Relaxed surfaces of YAlO (P4/nmm)

Miller indices refer to the conventional cell with roughly a = 3.8 Å, c = 7.6 Å. A slab's termination, or an adsorbate's site, needn't be the most stable one. Unless it was free, the lattice is the bulk crystal's, which may come from another functional.

A (001) slab (8 Al, 8 O and 8 Y atoms), relaxed in r2SCAN with the first 10 atoms held:
24
Lattice="5.522 0 0 0 5.522 0 0 0 27.8905" pbc="T T F"
O 0 1.381 11.489
O 2.761 1.381 11.489
O 0 4.142 11.489
O 2.761 4.142 11.489
Y 4.142 0 12.562
Y 1.381 2.761 12.562
Al 0 1.381 15.328
Al 2.761 1.381 15.328
Al 0 4.142 15.328
Al 2.761 4.142 15.328
Al 5.115 0.973 7.68
Al 2.354 1.788 7.68
Al 0.407 3.734 7.68
Al 3.168 4.549 7.68
Y 1.381 0 10.413
Y 4.142 2.761 10.413
Y 1.381 0 17.982
Y 4.142 2.761 17.982
O 0 1.38 19.15
O 2.761 1.381 19.15
O 0 4.141 19.15
O 2.761 4.142 19.15
Y 4.142 0 20.124
Y 1.381 2.761 20.124

A (101) slab (10 Al, 10 O and 10 Y atoms), relaxed in r2SCAN:
30
Lattice="3.9046 0 0 0 8.6142 0 0 0 30.9622" pbc="T T F"
O 2.928 8.076 7.541
Y 0.976 0.338 8.097
Y 2.928 6.275 8.932
O 0.976 7.218 9.331
Al 0.976 3.453 9.48
Al 2.928 1.776 10.274
O 2.928 6.462 11.092
Y 0.976 7.428 11.605
Al 0.976 2.177 11.952
Y 2.928 4.616 12.37
O 0.976 5.618 12.874
Al 2.928 0.998 13.059
O 2.928 4.642 14.6
Al 0.976 0.336 14.7
Y 0.976 5.591 15.112
Y 2.928 2.788 15.851
Al 2.928 8.043 16.262
O 0.976 3.737 16.362
Al 0.976 7.381 17.903
O 2.928 2.761 18.088
Y 0.976 3.763 18.592
Al 2.928 6.202 19.01
Y 2.928 0.951 19.357
O 0.976 1.917 19.87
Al 0.976 6.603 20.689
Al 2.928 4.926 21.483
O 2.928 1.161 21.631
Y 0.976 2.104 22.03
Y 2.928 8.041 22.865
O 0.976 0.303 23.422
